Relaxed structures from a DFT study of gaseous Se(SH); name: (sulfanyl)selenium

They can include metastable forms and fragments. An ion may have rearranged or come apart. Learned potentials proposed many of the starting structures.

The neutral form of Se(SH) (1 H, 1 S and 1 Se atoms, doublet), relaxed in ωB97X-D3(BJ):
3
pbc="F F F"
Se 0.24 0.358 -1.489
S -0.043 0.473 0.602
H -0.196 -0.831 0.888

The cation of Se(SH) (1 H, 1 S and 1 Se atoms, charge +1, triplet), relaxed in ωB97X-D3(BJ):
3
pbc="F F F"
Se 0.424 1.437 0.075
S -0.688 -0.328 0.244
H 0.264 -1.109 -0.32

The anion of Se(SH) (1 H, 1 S and 1 Se atoms, charge -1, singlet), relaxed in ωB97X-D3(BJ):
3
pbc="F F F"
Se 0.256 0.393 -1.56
S -0.042 0.457 0.653
H -0.214 -0.849 0.907
